Relaxed structures from a DFT study of these cases:
- a 2-atom Mn cluster on bare TiN(100)
- a single Mn adatom on bare TiN(100)
- a 3-atom Mn cluster on bare TiN(100)
- a 4-atom Mn cluster on bare TiN(100)
- a 5-atom Mn cluster on bare TiN(100)
- a 6-atom Mn cluster on bare TiN(100)

They can include metastable forms and reference structures, such as a clean host or a free molecule. Learned potentials proposed many of the starting structures, and made any amorphous part.

A slab (MnN52Ti52, net moment 4 μB), relaxed in r2SCAN+rVV10 with the first 52 atoms held:
105
Lattice="10.77 0 0 0 10.77 0 0 0 24.9" pbc="T T F"
N 0 0 2
Ti 2.071 0.414 2
N 4.142 0.828 2
Ti 6.214 1.243 2
N 8.285 1.657 2
Ti 10.356 2.071 2
N 1.657 2.485 2
Ti 3.728 2.9 2
N 5.799 3.314 2
Ti 7.87 3.728 2
N 9.942 4.142 2
Ti 1.243 4.556 2
N 3.314 4.971 2
Ti 5.385 5.385 2
N 7.456 5.799 2
Ti 9.527 6.214 2
N 0.828 6.628 2
Ti 2.9 7.042 2
N 4.971 7.456 2
Ti 7.042 7.87 2
N 9.113 8.285 2
Ti 0.414 8.699 2
N 2.485 9.113 2
Ti 4.556 9.527 2
N 6.628 9.942 2
Ti 8.699 10.356 2
Ti 0 0 4.112
N 2.071 0.414 4.112
Ti 4.142 0.828 4.112
N 6.214 1.243 4.112
Ti 8.285 1.657 4.112
N 10.356 2.071 4.112
Ti 1.657 2.485 4.112
N 3.728 2.9 4.112
Ti 5.799 3.314 4.112
N 7.87 3.728 4.112
Ti 9.942 4.142 4.112
N 1.243 4.556 4.112
Ti 3.314 4.971 4.112
N 5.385 5.385 4.112
Ti 7.456 5.799 4.112
N 9.527 6.214 4.112
Ti 0.828 6.628 4.112
N 2.9 7.042 4.112
Ti 4.971 7.456 4.112
N 7.042 7.87 4.112
Ti 9.113 8.285 4.112
N 0.414 8.699 4.112
Ti 2.485 9.113 4.112
N 4.556 9.527 4.112
Ti 6.628 9.942 4.112
N 8.699 10.356 4.112
N -0.001 0 6.239
Ti 2.071 0.416 6.224
N 4.142 0.828 6.239
Ti 6.214 1.239 6.223
N 8.286 1.657 6.239
Ti 10.358 2.071 6.224
N 1.657 2.485 6.236
Ti 3.726 2.9 6.224
N 5.798 3.314 6.239
Ti 7.87 3.732 6.223
N 9.942 4.143 6.239
Ti 1.243 4.555 6.224
N 3.314 4.97 6.239
Ti 5.39 5.394 6.228
Ti 9.519 6.219 6.228
N 0.828 6.627 6.239
Ti 2.904 7.042 6.223
Ti 0.41 8.698 6.223
N 2.486 9.114 6.239
Ti 4.565 9.522 6.228
Ti 8.694 10.347 6.228
N 7.456 5.8 6.256
N 4.971 7.456 6.257
Ti 7.042 7.87 6.299
N 9.113 8.284 6.256
N 6.628 9.941 6.256
Ti 0 0.008 8.235
Ti 4.134 0.828 8.235
Ti 8.291 1.663 8.235
Ti 1.657 2.485 8.234
Ti 5.792 3.308 8.235
Ti 9.95 4.143 8.235
Ti 3.314 4.962 8.235
Ti 0.835 6.621 8.235
Ti 2.479 9.12 8.235
Ti 7.461 5.754 8.287
Ti 4.926 7.451 8.287
Ti 9.158 8.29 8.287
Ti 6.622 9.986 8.287
N 2.071 0.417 8.388
N 6.212 1.245 8.395
N 10.359 2.071 8.388
N 3.725 2.899 8.388
N 7.872 3.726 8.395
N 1.243 4.554 8.388
N 5.373 5.365 8.367
N 9.548 6.201 8.367
N 2.898 7.04 8.395
N 7.042 7.87 8.368
N 0.416 8.701 8.395
N 4.536 9.54 8.367
N 8.711 10.376 8.367
Mn 7.044 7.87 10.376

A slab (MnN52Ti52, net moment 4.2 μB), relaxed in RPBE with the first 52 atoms held:
105
Lattice="10.77 0 0 0 10.77 0 0 0 24.9" pbc="T T F"
N 0 0 2
Ti 2.071 0.414 2
N 4.142 0.828 2
Ti 6.214 1.243 2
N 8.285 1.657 2
Ti 10.356 2.071 2
N 1.657 2.485 2
Ti 3.728 2.9 2
N 5.799 3.314 2
Ti 7.87 3.728 2
N 9.942 4.142 2
Ti 1.243 4.556 2
N 3.314 4.971 2
Ti 5.385 5.385 2
N 7.456 5.799 2
Ti 9.527 6.214 2
N 0.828 6.628 2
Ti 2.9 7.042 2
N 4.971 7.456 2
Ti 7.042 7.87 2
N 9.113 8.285 2
Ti 0.414 8.699 2
N 2.485 9.113 2
Ti 4.556 9.527 2
N 6.628 9.942 2
Ti 8.699 10.356 2
Ti 0 0 4.112
N 2.071 0.414 4.112
Ti 4.142 0.828 4.112
N 6.214 1.243 4.112
Ti 8.285 1.657 4.112
N 10.356 2.071 4.112
Ti 1.657 2.485 4.112
N 3.728 2.9 4.112
Ti 5.799 3.314 4.112
N 7.87 3.728 4.112
Ti 9.942 4.142 4.112
N 1.243 4.556 4.112
Ti 3.314 4.971 4.112
N 5.385 5.385 4.112
Ti 7.456 5.799 4.112
N 9.527 6.214 4.112
Ti 0.828 6.628 4.112
N 2.9 7.042 4.112
Ti 4.971 7.456 4.112
N 7.042 7.87 4.112
Ti 9.113 8.285 4.112
N 0.414 8.699 4.112
Ti 2.485 9.113 4.112
N 4.556 9.527 4.112
Ti 6.628 9.942 4.112
N 8.699 10.356 4.112
N -0.001 0 6.278
Ti 2.071 0.416 6.271
N 4.142 0.828 6.277
Ti 6.214 1.239 6.27
N 8.286 1.657 6.278
Ti 10.358 2.071 6.271
N 1.657 2.485 6.274
Ti 3.726 2.9 6.271
N 5.798 3.314 6.278
Ti 7.87 3.732 6.271
N 9.942 4.143 6.277
Ti 1.243 4.555 6.271
N 3.314 4.97 6.277
Ti 5.39 5.394 6.276
N 7.456 5.8 6.295
Ti 9.519 6.219 6.276
N 0.828 6.627 6.277
Ti 2.904 7.042 6.271
N 4.971 7.456 6.295
Ti 7.042 7.87 6.347
N 9.113 8.284 6.295
Ti 0.41 8.698 6.271
N 2.486 9.114 6.277
Ti 4.565 9.522 6.276
N 6.628 9.941 6.295
Ti 8.694 10.347 6.276
Ti 0 0.008 8.304
Ti 4.134 0.828 8.303
Ti 8.291 1.663 8.303
Ti 1.657 2.485 8.302
Ti 5.792 3.308 8.303
Ti 9.95 4.143 8.304
Ti 3.314 4.962 8.304
Ti 0.835 6.621 8.303
Ti 2.479 9.12 8.303
Ti 7.461 5.754 8.356
Ti 4.926 7.451 8.356
Ti 9.158 8.29 8.356
Ti 6.622 9.986 8.356
N 2.071 0.417 8.479
N 6.212 1.245 8.486
N 10.359 2.071 8.479
N 3.725 2.899 8.479
N 7.872 3.726 8.486
N 1.243 4.554 8.479
N 5.373 5.365 8.458
N 9.548 6.201 8.458
N 2.898 7.04 8.486
N 7.042 7.87 8.459
N 0.416 8.701 8.487
N 4.536 9.54 8.458
N 8.711 10.376 8.458
Mn 7.044 7.87 10.456

A slab (MnN52Ti52, net moment 4.1 μB), relaxed in PBEsol with the first 52 atoms held:
105
Lattice="10.77 0 0 0 10.77 0 0 0 24.9" pbc="T T F"
N 0 0 2
Ti 2.071 0.414 2
N 4.142 0.828 2
Ti 6.214 1.243 2
N 8.285 1.657 2
Ti 10.356 2.071 2
N 1.657 2.485 2
Ti 3.728 2.9 2
N 5.799 3.314 2
Ti 7.87 3.728 2
N 9.942 4.142 2
Ti 1.243 4.556 2
N 3.314 4.971 2
Ti 5.385 5.385 2
N 7.456 5.799 2
Ti 9.527 6.214 2
N 0.828 6.628 2
Ti 2.9 7.042 2
N 4.971 7.456 2
Ti 7.042 7.87 2
N 9.113 8.285 2
Ti 0.414 8.699 2
N 2.485 9.113 2
Ti 4.556 9.527 2
N 6.628 9.942 2
Ti 8.699 10.356 2
Ti 0 0 4.112
N 2.071 0.414 4.112
Ti 4.142 0.828 4.112
N 6.214 1.243 4.112
Ti 8.285 1.657 4.112
N 10.356 2.071 4.112
Ti 1.657 2.485 4.112
N 3.728 2.9 4.112
Ti 5.799 3.314 4.112
N 7.87 3.728 4.112
Ti 9.942 4.142 4.112
N 1.243 4.556 4.112
Ti 3.314 4.971 4.112
N 5.385 5.385 4.112
Ti 7.456 5.799 4.112
N 9.527 6.214 4.112
Ti 0.828 6.628 4.112
N 2.9 7.042 4.112
Ti 4.971 7.456 4.112
N 7.042 7.87 4.112
Ti 9.113 8.285 4.112
N 0.414 8.699 4.112
Ti 2.485 9.113 4.112
N 4.556 9.527 4.112
Ti 6.628 9.942 4.112
N 8.699 10.356 4.112
N -0.001 0 6.219
Ti 2.071 0.416 6.203
N 4.142 0.828 6.219
Ti 6.214 1.24 6.202
N 8.286 1.657 6.219
Ti 10.358 2.072 6.203
N 1.657 2.485 6.217
Ti 3.726 2.899 6.203
N 5.798 3.314 6.219
Ti 7.87 3.731 6.202
N 9.942 4.143 6.219
Ti 1.243 4.555 6.203
N 3.315 4.971 6.219
Ti 5.39 5.393 6.209
N 7.456 5.798 6.234
Ti 9.519 6.218 6.209
N 0.828 6.627 6.219
Ti 2.903 7.043 6.202
N 4.969 7.456 6.234
N 9.114 8.285 6.234
Ti 0.411 8.698 6.202
N 2.486 9.114 6.219
Ti 4.565 9.523 6.209
N 6.628 9.943 6.234
Ti 8.694 10.347 6.209
Ti 7.042 7.87 6.266
Ti 0 0.008 8.198
Ti 4.134 0.828 8.198
Ti 8.292 1.662 8.198
Ti 1.657 2.485 8.197
Ti 5.792 3.308 8.198
Ti 9.95 4.143 8.198
Ti 3.314 4.962 8.198
Ti 7.463 5.752 8.244
Ti 0.834 6.621 8.198
Ti 4.924 7.45 8.244
Ti 9.16 8.291 8.244
Ti 2.48 9.12 8.198
Ti 6.621 9.989 8.244
N 5.372 5.365 8.342
N 9.547 6.201 8.342
N 7.042 7.87 8.323
N 4.537 9.54 8.342
N 8.711 10.376 8.342
N 2.071 0.417 8.356
N 6.211 1.247 8.361
N 10.359 2.071 8.356
N 3.725 2.899 8.356
N 7.872 3.724 8.361
N 1.243 4.553 8.356
N 2.896 7.04 8.361
N 0.418 8.701 8.362
Mn 7.044 7.869 10.224

A slab (Mn2N52Ti52, net moment 9.2 μB), relaxed in r2SCAN+rVV10 with the first 52 atoms held:
106
Lattice="10.77 0 0 0 10.77 0 0 0 24.9" pbc="T T F"
N 0 0 2
Ti 2.071 0.414 2
N 4.142 0.828 2
Ti 6.214 1.243 2
N 8.285 1.657 2
Ti 10.356 2.071 2
N 1.657 2.485 2
Ti 3.728 2.9 2
N 5.799 3.314 2
Ti 7.87 3.728 2
N 9.942 4.142 2
Ti 1.243 4.556 2
N 3.314 4.971 2
Ti 5.385 5.385 2
N 7.456 5.799 2
Ti 9.527 6.214 2
N 0.828 6.628 2
Ti 2.9 7.042 2
N 4.971 7.456 2
Ti 7.042 7.87 2
N 9.113 8.285 2
Ti 0.414 8.699 2
N 2.485 9.113 2
Ti 4.556 9.527 2
N 6.628 9.942 2
Ti 8.699 10.356 2
Ti 0 0 4.112
N 2.071 0.414 4.112
Ti 4.142 0.828 4.112
N 6.214 1.243 4.112
Ti 8.285 1.657 4.112
N 10.356 2.071 4.112
Ti 1.657 2.485 4.112
N 3.728 2.9 4.112
Ti 5.799 3.314 4.112
N 7.87 3.728 4.112
Ti 9.942 4.142 4.112
N 1.243 4.556 4.112
Ti 3.314 4.971 4.112
N 5.385 5.385 4.112
Ti 7.456 5.799 4.112
N 9.527 6.214 4.112
Ti 0.828 6.628 4.112
N 2.9 7.042 4.112
Ti 4.971 7.456 4.112
N 7.042 7.87 4.112
Ti 9.113 8.285 4.112
N 0.414 8.699 4.112
Ti 2.485 9.113 4.112
N 4.556 9.527 4.112
Ti 6.628 9.942 4.112
N 8.699 10.356 4.112
Ti 2.069 0.417 6.219
N 4.142 0.829 6.236
Ti 6.22 1.234 6.225
Ti 10.355 2.065 6.222
N 1.656 2.486 6.235
Ti 3.726 2.902 6.219
N 5.799 3.313 6.238
Ti 7.87 3.728 6.218
N 9.942 4.143 6.238
Ti 1.244 4.555 6.219
N 3.315 4.97 6.235
Ti 5.386 5.391 6.222
Ti 9.521 6.222 6.225
N 0.829 6.627 6.236
Ti 2.902 7.039 6.219
N 9.113 8.285 6.248
Ti 0.403 8.703 6.224
N 2.485 9.113 6.239
Ti 4.568 9.524 6.223
N 6.628 9.942 6.248
N 0 0 6.256
N 8.285 1.656 6.255
N 7.456 5.8 6.255
N 4.971 7.456 6.256
Ti 7.048 7.878 6.284
Ti 8.693 10.348 6.284
Ti 4.123 0.838 8.233
Ti 1.655 2.495 8.233
Ti 5.786 3.308 8.235
Ti 9.955 4.149 8.235
Ti 3.316 4.961 8.233
Ti 0.847 6.619 8.233
Ti 2.486 9.113 8.235
Ti 0.048 0.019 8.272
Ti 8.289 1.711 8.27
Ti 7.452 5.745 8.27
Ti 4.923 7.436 8.272
Ti 9.178 8.24 8.312
Ti 6.563 9.987 8.312
N 2.072 0.419 8.391
N 6.198 1.254 8.38
N 10.367 2.086 8.37
N 3.725 2.902 8.384
N 7.87 3.728 8.398
N 1.246 4.554 8.384
N 5.373 5.37 8.37
N 9.543 6.202 8.38
N 2.899 7.037 8.391
N 7.039 7.864 8.36
N 0.431 8.692 8.381
N 4.54 9.534 8.381
N 8.702 10.362 8.36
Mn 7.125 8.001 10.364
Mn 8.616 10.225 10.364

A slab (Mn2N52Ti52, net moment 7.3 μB), relaxed in RPBE with the first 52 atoms held:
106
Lattice="10.77 0 0 0 10.77 0 0 0 24.9" pbc="T T F"
N 0 0 2
Ti 2.071 0.414 2
N 4.142 0.828 2
Ti 6.214 1.243 2
N 8.285 1.657 2
Ti 10.356 2.071 2
N 1.657 2.485 2
Ti 3.728 2.9 2
N 5.799 3.314 2
Ti 7.87 3.728 2
N 9.942 4.142 2
Ti 1.243 4.556 2
N 3.314 4.971 2
Ti 5.385 5.385 2
N 7.456 5.799 2
Ti 9.527 6.214 2
N 0.828 6.628 2
Ti 2.9 7.042 2
N 4.971 7.456 2
Ti 7.042 7.87 2
N 9.113 8.285 2
Ti 0.414 8.699 2
N 2.485 9.113 2
Ti 4.556 9.527 2
N 6.628 9.942 2
Ti 8.699 10.356 2
Ti 0 0 4.112
N 2.071 0.414 4.112
Ti 4.142 0.828 4.112
N 6.214 1.243 4.112
Ti 8.285 1.657 4.112
N 10.356 2.071 4.112
Ti 1.657 2.485 4.112
N 3.728 2.9 4.112
Ti 5.799 3.314 4.112
N 7.87 3.728 4.112
Ti 9.942 4.142 4.112
N 1.243 4.556 4.112
Ti 3.314 4.971 4.112
N 5.385 5.385 4.112
Ti 7.456 5.799 4.112
N 9.527 6.214 4.112
Ti 0.828 6.628 4.112
N 2.9 7.042 4.112
Ti 4.971 7.456 4.112
N 7.042 7.87 4.112
Ti 9.113 8.285 4.112
N 0.414 8.699 4.112
Ti 2.485 9.113 4.112
N 4.556 9.527 4.112
Ti 6.628 9.942 4.112
N 8.699 10.356 4.112
N 10.768 0 6.298
Ti 2.069 0.416 6.262
N 4.141 0.829 6.272
Ti 6.218 1.236 6.271
N 8.286 1.656 6.296
Ti 10.355 2.066 6.267
N 1.656 2.485 6.273
Ti 3.725 2.902 6.263
N 5.798 3.314 6.275
Ti 7.87 3.728 6.261
N 9.943 4.142 6.275
Ti 1.246 4.554 6.263
N 3.315 4.971 6.273
Ti 5.385 5.391 6.267
N 7.455 5.8 6.296
Ti 9.522 6.22 6.271
N 0.83 6.627 6.272
Ti 2.902 7.04 6.261
N 4.973 7.456 6.298
Ti 7.048 7.879 6.341
N 9.115 8.283 6.29
Ti 0.404 8.703 6.269
N 2.485 9.113 6.275
Ti 4.566 9.523 6.269
N 6.626 9.943 6.29
Ti 8.693 10.347 6.341
Ti 0.053 0.021 8.341
Ti 4.119 0.841 8.298
Ti 8.287 1.717 8.339
Ti 1.657 2.496 8.299
Ti 5.783 3.308 8.3
Ti 9.958 4.148 8.3
Ti 3.313 4.96 8.299
Ti 7.454 5.739 8.339
Ti 0.851 6.615 8.298
Ti 4.918 7.435 8.341
Ti 2.485 9.113 8.3
Ti 9.195 8.227 8.376
Ti 6.546 9.999 8.376
N 2.073 0.42 8.484
N 6.194 1.258 8.472
N 10.368 2.086 8.464
N 3.724 2.903 8.474
N 7.87 3.728 8.495
N 1.247 4.553 8.474
N 5.373 5.37 8.464
N 9.547 6.198 8.472
N 2.898 7.036 8.484
N 7.031 7.853 8.46
N 0.435 8.69 8.471
N 4.535 9.537 8.471
N 8.71 10.373 8.46
Mn 7.157 8.052 10.373
Mn 8.584 10.174 10.373

A slab (Mn2N52Ti52, net moment 6.7 μB), relaxed in PBEsol with the first 52 atoms held:
106
Lattice="10.77 0 0 0 10.77 0 0 0 24.9" pbc="T T F"
N 0 0 2
Ti 2.071 0.414 2
N 4.142 0.828 2
Ti 6.214 1.243 2
N 8.285 1.657 2
Ti 10.356 2.071 2
N 1.657 2.485 2
Ti 3.728 2.9 2
N 5.799 3.314 2
Ti 7.87 3.728 2
N 9.942 4.142 2
Ti 1.243 4.556 2
N 3.314 4.971 2
Ti 5.385 5.385 2
N 7.456 5.799 2
Ti 9.527 6.214 2
N 0.828 6.628 2
Ti 2.9 7.042 2
N 4.971 7.456 2
Ti 7.042 7.87 2
N 9.113 8.285 2
Ti 0.414 8.699 2
N 2.485 9.113 2
Ti 4.556 9.527 2
N 6.628 9.942 2
Ti 8.699 10.356 2
Ti 0 0 4.112
N 2.071 0.414 4.112
Ti 4.142 0.828 4.112
N 6.214 1.243 4.112
Ti 8.285 1.657 4.112
N 10.356 2.071 4.112
Ti 1.657 2.485 4.112
N 3.728 2.9 4.112
Ti 5.799 3.314 4.112
N 7.87 3.728 4.112
Ti 9.942 4.142 4.112
N 1.243 4.556 4.112
Ti 3.314 4.971 4.112
N 5.385 5.385 4.112
Ti 7.456 5.799 4.112
N 9.527 6.214 4.112
Ti 0.828 6.628 4.112
N 2.9 7.042 4.112
Ti 4.971 7.456 4.112
N 7.042 7.87 4.112
Ti 9.113 8.285 4.112
N 0.414 8.699 4.112
Ti 2.485 9.113 4.112
N 4.556 9.527 4.112
Ti 6.628 9.942 4.112
N 8.699 10.356 4.112
N -0.001 0 6.236
Ti 2.068 0.416 6.195
N 4.14 0.831 6.215
Ti 6.219 1.239 6.204
N 8.285 1.657 6.235
Ti 10.354 2.065 6.203
N 1.656 2.485 6.215
Ti 3.724 2.903 6.197
N 5.798 3.315 6.217
Ti 7.87 3.728 6.195
N 9.943 4.142 6.217
Ti 1.247 4.553 6.197
N 3.315 4.971 6.215
Ti 5.386 5.391 6.203
N 7.456 5.799 6.235
Ti 9.522 6.217 6.204
N 0.831 6.625 6.215
Ti 2.903 7.04 6.195
N 4.971 7.456 6.236
N 9.119 8.28 6.229
Ti 0.407 8.704 6.202
N 2.485 9.113 6.216
Ti 4.564 9.523 6.202
N 6.622 9.946 6.229
Ti 7.049 7.881 6.262
Ti 8.692 10.345 6.262
Ti 0.052 0.021 8.233
Ti 4.117 0.843 8.194
Ti 8.287 1.716 8.232
Ti 1.656 2.496 8.195
Ti 5.783 3.308 8.196
Ti 9.958 4.149 8.196
Ti 3.315 4.96 8.195
Ti 7.454 5.74 8.232
Ti 0.854 6.613 8.194
Ti 4.919 7.435 8.233
Ti 2.486 9.113 8.195
N 10.368 2.085 8.349
N 5.373 5.371 8.349
N 7.028 7.849 8.32
Ti 9.209 8.218 8.265
Ti 6.532 10.008 8.265
N 8.713 10.377 8.32
N 2.071 0.42 8.36
N 6.19 1.261 8.351
N 3.723 2.904 8.352
N 7.87 3.728 8.369
N 1.248 4.552 8.352
N 9.551 6.196 8.351
N 2.9 7.036 8.36
N 0.438 8.687 8.35
N 4.532 9.539 8.35
Mn 7.187 8.092 10.142
Mn 8.554 10.134 10.142

A slab (Mn3N52Ti52, net moment 3.7 μB), relaxed in r2SCAN+rVV10 with the first 52 atoms held:
107
Lattice="10.77 0 0 0 10.77 0 0 0 24.9" pbc="T T F"
N 0 0 2
Ti 2.071 0.414 2
N 4.142 0.828 2
Ti 6.214 1.243 2
N 8.285 1.657 2
Ti 10.356 2.071 2
N 1.657 2.485 2
Ti 3.728 2.9 2
N 5.799 3.314 2
Ti 7.87 3.728 2
N 9.942 4.142 2
Ti 1.243 4.556 2
N 3.314 4.971 2
Ti 5.385 5.385 2
N 7.456 5.799 2
Ti 9.527 6.214 2
N 0.828 6.628 2
Ti 2.9 7.042 2
N 4.971 7.456 2
Ti 7.042 7.87 2
N 9.113 8.285 2
Ti 0.414 8.699 2
N 2.485 9.113 2
Ti 4.556 9.527 2
N 6.628 9.942 2
Ti 8.699 10.356 2
Ti 0 0 4.112
N 2.071 0.414 4.112
Ti 4.142 0.828 4.112
N 6.214 1.243 4.112
Ti 8.285 1.657 4.112
N 10.356 2.071 4.112
Ti 1.657 2.485 4.112
N 3.728 2.9 4.112
Ti 5.799 3.314 4.112
N 7.87 3.728 4.112
Ti 9.942 4.142 4.112
N 1.243 4.556 4.112
Ti 3.314 4.971 4.112
N 5.385 5.385 4.112
Ti 7.456 5.799 4.112
N 9.527 6.214 4.112
Ti 0.828 6.628 4.112
N 2.9 7.042 4.112
Ti 4.971 7.456 4.112
N 7.042 7.87 4.112
Ti 9.113 8.285 4.112
N 0.414 8.699 4.112
Ti 2.485 9.113 4.112
N 4.556 9.527 4.112
Ti 6.628 9.942 4.112
N 8.699 10.356 4.112
N 10.769 0 6.234
Ti 2.068 0.419 6.211
N 4.141 0.828 6.235
Ti 6.213 1.243 6.212
N 8.286 1.657 6.235
Ti 10.359 2.066 6.21
N 1.658 2.485 6.234
Ti 3.729 2.908 6.216
Ti 7.866 3.734 6.217
N 9.944 4.141 6.233
Ti 1.247 4.551 6.211
N 7.458 5.797 6.247
Ti 9.518 6.218 6.215
N 0.829 6.628 6.235
Ti 2.909 7.038 6.216
N 4.969 7.458 6.247
Ti 0.41 8.704 6.212
N 2.484 9.114 6.233
Ti 4.561 9.521 6.217
Ti 8.698 10.348 6.216
N 5.799 3.315 6.252
N 3.316 4.972 6.253
Ti 5.391 5.394 6.285
Ti 7.035 7.862 6.285
N 9.111 8.283 6.253
N 6.628 9.941 6.252
Ti 10.767 0.009 8.227
Ti 4.128 0.822 8.227
Ti 8.299 1.664 8.227
Ti 1.66 2.475 8.227
Ti 9.966 4.131 8.225
Ti 0.828 6.628 8.226
Ti 2.461 9.125 8.225
Ti 5.798 3.251 8.264
Ti 3.259 4.953 8.265
Ti 7.544 5.738 8.3
Ti 4.883 7.518 8.3
Ti 9.168 8.302 8.265
Ti 6.629 10.004 8.264
N 2.066 0.419 8.375
N 6.213 1.243 8.392
N 10.361 2.066 8.375
N 3.716 2.886 8.365
N 7.892 3.712 8.368
N 1.243 4.55 8.383
N 5.379 5.375 8.354
N 9.548 6.203 8.369
N 2.879 7.053 8.369
N 7.048 7.88 8.354
N 0.414 8.705 8.383
N 4.535 9.543 8.368
N 8.711 10.369 8.365
Mn 5.479 5.529 10.273
Mn 6.948 7.726 10.273
Mn 6.216 6.626 12.401

A slab (Mn3N52Ti52, net moment 11.5 μB), relaxed in r2SCAN+rVV10 with the first 52 atoms held:
107
Lattice="10.77 0 0 0 10.77 0 0 0 24.9" pbc="T T F"
N 0 0 2
Ti 2.071 0.414 2
N 4.142 0.828 2
Ti 6.214 1.243 2
N 8.285 1.657 2
Ti 10.356 2.071 2
N 1.657 2.485 2
Ti 3.728 2.9 2
N 5.799 3.314 2
Ti 7.87 3.728 2
N 9.942 4.142 2
Ti 1.243 4.556 2
N 3.314 4.971 2
Ti 5.385 5.385 2
N 7.456 5.799 2
Ti 9.527 6.214 2
N 0.828 6.628 2
Ti 2.9 7.042 2
N 4.971 7.456 2
Ti 7.042 7.87 2
N 9.113 8.285 2
Ti 0.414 8.699 2
N 2.485 9.113 2
Ti 4.556 9.527 2
N 6.628 9.942 2
Ti 8.699 10.356 2
Ti 0 0 4.112
N 2.071 0.414 4.112
Ti 4.142 0.828 4.112
N 6.214 1.243 4.112
Ti 8.285 1.657 4.112
N 10.356 2.071 4.112
Ti 1.657 2.485 4.112
N 3.728 2.9 4.112
Ti 5.799 3.314 4.112
N 7.87 3.728 4.112
Ti 9.942 4.142 4.112
N 1.243 4.556 4.112
Ti 3.314 4.971 4.112
N 5.385 5.385 4.112
Ti 7.456 5.799 4.112
N 9.527 6.214 4.112
Ti 0.828 6.628 4.112
N 2.9 7.042 4.112
Ti 4.971 7.456 4.112
N 7.042 7.87 4.112
Ti 9.113 8.285 4.112
N 0.414 8.699 4.112
Ti 2.485 9.113 4.112
N 4.556 9.527 4.112
Ti 6.628 9.942 4.112
N 8.699 10.356 4.112
N 4.143 0.83 6.249
Ti 6.199 1.253 6.223
N 8.285 1.657 6.235
Ti 10.366 2.066 6.217
N 1.659 2.487 6.249
N 5.797 3.312 6.249
Ti 7.86 3.733 6.216
N 9.941 4.143 6.235
Ti 1.258 4.546 6.223
N 3.314 4.969 6.249
Ti 9.525 6.215 6.215
N 0.828 6.628 6.235
Ti 2.905 7.036 6.217
Ti 7.042 7.86 6.218
N 9.113 8.285 6.234
Ti 0.414 8.709 6.218
Ti 4.551 9.533 6.217
N 6.629 9.941 6.235
Ti 8.701 10.354 6.215
N 0.002 0.002 6.254
Ti 2.079 0.428 6.284
Ti 3.728 2.9 6.278
Ti 5.378 5.371 6.284
N 7.455 5.797 6.254
N 4.971 7.455 6.255
N 2.485 9.114 6.255
Ti 8.299 1.652 8.231
Ti 9.927 4.147 8.231
Ti 0.802 6.631 8.232
Ti 9.113 8.285 8.232
Ti 6.654 9.938 8.232
Ti 4.206 0.77 8.309
Ti 1.582 2.527 8.311
N 3.728 2.9 8.326
Ti 5.874 3.272 8.311
Ti 3.25 5.029 8.309
Ti 7.5 5.817 8.265
Ti 4.983 7.508 8.263
Ti 2.474 9.062 8.263
Ti 10.726 10.752 8.265
N 2.064 0.405 8.375
N 6.235 1.23 8.388
N 10.339 2.076 8.378
N 7.887 3.723 8.378
N 1.221 4.569 8.388
N 5.392 5.394 8.375
N 9.523 6.219 8.39
N 2.883 7.054 8.386
N 7.053 7.879 8.373
N 0.403 8.69 8.373
N 4.573 9.515 8.386
N 8.704 10.35 8.39
Mn 2.233 0.668 10.345
Mn 3.728 2.9 10.302
Mn 5.223 5.132 10.345

A slab (Mn3N52Ti52, net moment 5.3 μB), relaxed in r2SCAN+rVV10 with the first 52 atoms held:
107
Lattice="10.77 0 0 0 10.77 0 0 0 24.9" pbc="T T F"
N 0 0 2
Ti 2.071 0.414 2
N 4.142 0.828 2
Ti 6.214 1.243 2
N 8.285 1.657 2
Ti 10.356 2.071 2
N 1.657 2.485 2
Ti 3.728 2.9 2
N 5.799 3.314 2
Ti 7.87 3.728 2
N 9.942 4.142 2
Ti 1.243 4.556 2
N 3.314 4.971 2
Ti 5.385 5.385 2
N 7.456 5.799 2
Ti 9.527 6.214 2
N 0.828 6.628 2
Ti 2.9 7.042 2
N 4.971 7.456 2
Ti 7.042 7.87 2
N 9.113 8.285 2
Ti 0.414 8.699 2
N 2.485 9.113 2
Ti 4.556 9.527 2
N 6.628 9.942 2
Ti 8.699 10.356 2
Ti 0 0 4.112
N 2.071 0.414 4.112
Ti 4.142 0.828 4.112
N 6.214 1.243 4.112
Ti 8.285 1.657 4.112
N 10.356 2.071 4.112
Ti 1.657 2.485 4.112
N 3.728 2.9 4.112
Ti 5.799 3.314 4.112
N 7.87 3.728 4.112
Ti 9.942 4.142 4.112
N 1.243 4.556 4.112
Ti 3.314 4.971 4.112
N 5.385 5.385 4.112
Ti 7.456 5.799 4.112
N 9.527 6.214 4.112
Ti 0.828 6.628 4.112
N 2.9 7.042 4.112
Ti 4.971 7.456 4.112
N 7.042 7.87 4.112
Ti 9.113 8.285 4.112
N 0.414 8.699 4.112
Ti 2.485 9.113 4.112
N 4.556 9.527 4.112
Ti 6.628 9.942 4.112
N 8.699 10.356 4.112
N 0 0 6.236
Ti 2.067 0.409 6.215
N 4.142 0.827 6.234
Ti 6.22 1.25 6.215
Ti 10.344 2.073 6.217
N 1.654 2.484 6.235
Ti 3.734 2.907 6.219
N 5.798 3.313 6.249
Ti 1.245 4.561 6.215
N 3.313 4.97 6.249
N 7.457 5.8 6.249
Ti 9.525 6.209 6.215
N 4.972 7.457 6.248
Ti 7.035 7.863 6.219
N 9.116 8.286 6.235
Ti 0.426 8.697 6.217
Ti 4.55 9.52 6.215
N 6.628 9.943 6.234
Ti 8.703 10.362 6.215
N 8.283 1.66 6.257
Ti 7.857 3.735 6.295
N 9.939 4.143 6.258
Ti 5.385 5.385 6.285
N 0.831 6.627 6.257
Ti 2.913 7.035 6.295
N 2.487 9.11 6.257
Ti 0 -0.001 8.234
Ti 4.138 0.813 8.23
Ti 1.65 2.46 8.231
Ti 9.119 8.309 8.231
Ti 6.632 9.957 8.23
Ti 8.298 1.62 8.274
Ti 5.75 3.246 8.295
Ti 9.985 4.136 8.269
Ti 3.264 4.902 8.296
N 5.385 5.385 8.331
Ti 7.506 5.867 8.296
Ti 0.786 6.635 8.269
Ti 5.019 7.524 8.295
Ti 2.473 9.15 8.273
N 2.066 0.407 8.389
N 6.203 1.228 8.373
N 10.362 2.061 8.371
N 3.712 2.875 8.376
N 7.871 3.728 8.393
N 1.231 4.537 8.381
N 9.539 6.233 8.381
N 2.899 7.043 8.393
N 7.058 7.895 8.376
N 0.407 8.709 8.371
N 4.567 9.542 8.373
N 8.704 10.363 8.389
Mn 5.385 5.385 10.339
Mn 7.623 3.884 10.4
Mn 3.147 6.886 10.4
